Relaxed structures: In0.625Ga0.375As0.375P0.625/In0.625Al0.375As on In0.625Ga0.375As0.375P0.625(001)

Each layer is strained to the substrate's lattice, and an alloy is one quasirandom cell.

Bulk In0.625Ga0.375As0.375P0.625, strained in its (001) plane (6 As, 6 Ga, 10 In and 10 P atoms), relaxed in r2SCAN+rVV10:
32
Lattice="8.1939 0 0 0 8.1939 0 0 0 11.5848" pbc="T T T"
In 8.147 0.042 0.647
Ga 4.099 4.121 0.712
Ga 8.19 4.073 0.675
Ga 4.145 8.177 0.689
P 2.047 4.1 1.966
P 6.145 4.097 1.97
As 2.153 8.184 2.09
P 6.038 8.184 2.086
In 2.133 2.134 3.549
In 6.064 2.085 3.501
In 2.082 6.052 3.609
In 6.112 6.099 3.559
As 8.181 2.058 4.984
P 8.178 6.125 5.04
P 4.117 2.168 5.117
P 4.116 6.016 5.167
In 4.099 0.025 6.508
Ga 4.15 4.058 6.546
In 8.193 8.174 6.523
In 8.144 4.105 6.566
As 2.154 4.022 7.985
P 6.038 4.013 7.992
As 2.047 0.085 8.112
As 6.147 0.083 8.113
Ga 2.034 2.098 9.497
Ga 6.154 2.138 9.452
In 2.087 6.11 9.547
In 6.106 6.061 9.499
P 8.179 2.181 10.782
As 4.109 2.067 10.886
P 8.179 6.031 10.945
P 4.114 6.139 11.047

Bulk In0.625Al0.375As, strained in its (001) plane (In0.625Al0.375As), relaxed in r2SCAN+rVV10:
{"group": "Pm", "cell": {"a": 8.194, "b": 8.194, "c": 12.118, "beta": 90.0}, "sites": [["Al", "1a", 0.5045, 0, 0.5673], ["Al", "1b", 0.5036, 0.5, 0.058], ["Al", "1b", 0.5039, 0.5, 0.5669], ["Al", "1b", 0.9952, 0.5, 0.5666], ["Al", "2c", 0.7458, 0.2539, 0.8083], ["As", "1a", 0.25, 0, 0.1877], ["As", "1a", 0.2627, 0, 0.6821], ["As", "1a", 0.7358, 0, 0.6969], ["As", "1a", 0.7502, 0, 0.1915], ["As", "1b", 0.2495, 0.5, 0.6727], ["As", "1b", 0.2633, 0.5, 0.1781], ["As", "1b", 0.7366, 0.5, 0.1818], ["As", "1b", 0.7493, 0.5, 0.6877], ["As", "2c", 0.5017, 0.25, 0.4546], ["As", "2c", 0.5123, 0.2633, 0.9351], ["As", "2c", 0.9882, 0.25, 0.9255], ["As", "2c", 0.999, 0.2634, 0.4451], ["In", "1a", 0.5035, 0, 0.0579], ["In", "1a", 0.9944, 0, 0.567], ["In", "1a", 0.9967, 0, 0.0579], ["In", "1b", 0.9968, 0.5, 0.058], ["In", "2c", 0.2544, 0.2546, 0.8084], ["In", "2c", 0.2549, 0.2545, 0.3167], ["In", "2c", 0.7457, 0.2547, 0.3172]]}

A superlattice of the two layers (7 Al, 32 As, 9 Ga, 32 In and 16 P atoms), relaxed in r2SCAN:
96
Lattice="8.1939 0 0 0 8.1939 0 0 0 35.5559" pbc="T T T"
Ga 0.008 4.106 0.734
Ga 4.094 4.117 0.724
Ga 4.133 8.173 0.711
In 8.166 8.193 0.715
P 2.062 4.123 2.01
P 6.137 4.12 1.994
As 2.167 8.166 2.146
P 6.028 8.167 2.109
In 6.063 2.086 3.505
In 2.136 2.138 3.57
In 6.1 6.101 3.599
In 2.094 6.051 3.666
As 8.178 2.058 4.992
P 4.123 2.17 5.132
P 8.175 6.123 5.065
P 4.121 6.016 5.213
In 4.102 0.031 6.529
In 8.192 8.177 6.535
Ga 4.154 4.052 6.567
In 8.145 4.1 6.58
As 2.153 4.019 7.996
P 6.042 4.013 8.004
As 2.046 0.089 8.121
As 6.15 0.088 8.125
Ga 2.033 2.099 9.504
Ga 6.154 2.142 9.457
In 2.085 6.11 9.549
In 6.107 6.064 9.501
P 8.177 2.182 10.776
As 4.11 2.068 10.881
P 8.177 6.03 10.946
P 4.115 6.136 11.045
In 8.142 0.047 12.219
Ga 4.099 4.116 12.291
Ga 8.188 4.068 12.252
Ga 4.15 8.18 12.261
P 2.044 4.089 13.539
P 6.145 4.087 13.549
As 2.148 0.005 13.64
P 6.039 0.004 13.66
In 2.129 2.125 15.125
In 6.062 2.086 15.098
In 2.068 6.067 15.135
In 6.118 6.102 15.108
As 8.188 2.052 16.584
P 8.185 6.135 16.578
P 4.102 2.164 16.709
P 4.098 6.03 16.671
Al 4.095 4.108 18.064
In 8.186 4.135 18.126
In 0.006 8.15 18.104
In 4.087 8.185 18.068
As 2.169 4.106 19.571
As 6.015 4.105 19.556
As 2.057 8.183 19.692
As 6.133 8.183 19.661
In 2.09 2.086 21.222
In 6.106 2.083 21.183
In 2.098 6.105 21.24
In 6.098 6.108 21.202
As 8.172 2.157 22.748
As 8.172 6.034 22.754
As 4.123 2.047 22.869
As 4.122 6.145 22.888
Al 4.138 0.003 24.233
In 8.141 0 24.22
Al 4.134 4.092 24.227
Al 8.149 4.095 24.216
As 2.043 4.095 25.494
As 2.149 0 25.608
As 6.142 4.095 25.683
As 6.03 0 25.795
In 2.086 2.084 27.133
Al 6.113 2.079 27.131
In 2.086 6.108 27.133
Al 6.113 6.113 27.131
As 8.097 2.047 28.541
As 8.097 6.145 28.545
As 4.203 2.155 28.66
As 4.202 6.037 28.661
In 4.135 0 30.144
In 8.16 0.002 30.139
Al 4.131 4.095 30.137
In 8.165 4.093 30.137
As 2.158 4.092 31.573
As 6.038 4.091 31.636
As 2.047 0.004 31.694
As 6.152 0.003 31.774
In 2.094 2.086 33.25
In 2.083 6.106 33.234
In 6.11 2.096 33.292
In 6.121 6.095 33.276
As 0.015 2.167 34.818
As 0.015 6.034 34.807
As 4.092 2.052 34.93
As 4.093 6.139 34.889
